Relaxed surfaces of GaGeSe (R-3m)

Miller indices refer to the conventional cell with roughly a = 3.9 Å, c = 34.4 Å. A slab's termination, or an adsorbate's site, needn't be the most stable one. Unless it was free, the lattice is the bulk crystal's, which may come from another functional.

A (0001) slab (2 Ga, 2 Ge and 2 Se atoms), relaxed in r2SCAN:
6
Lattice="3.8812 0 0 -1.9406 3.3612 0 0 0 21.8547" pbc="T T F"
Se 0 0 6.97
Ga 1.941 1.12 8.064
Ge 1.941 1.12 10.494
Ge 0 2.241 11.361
Ga 0 2.241 13.79
Se 0 0 14.885
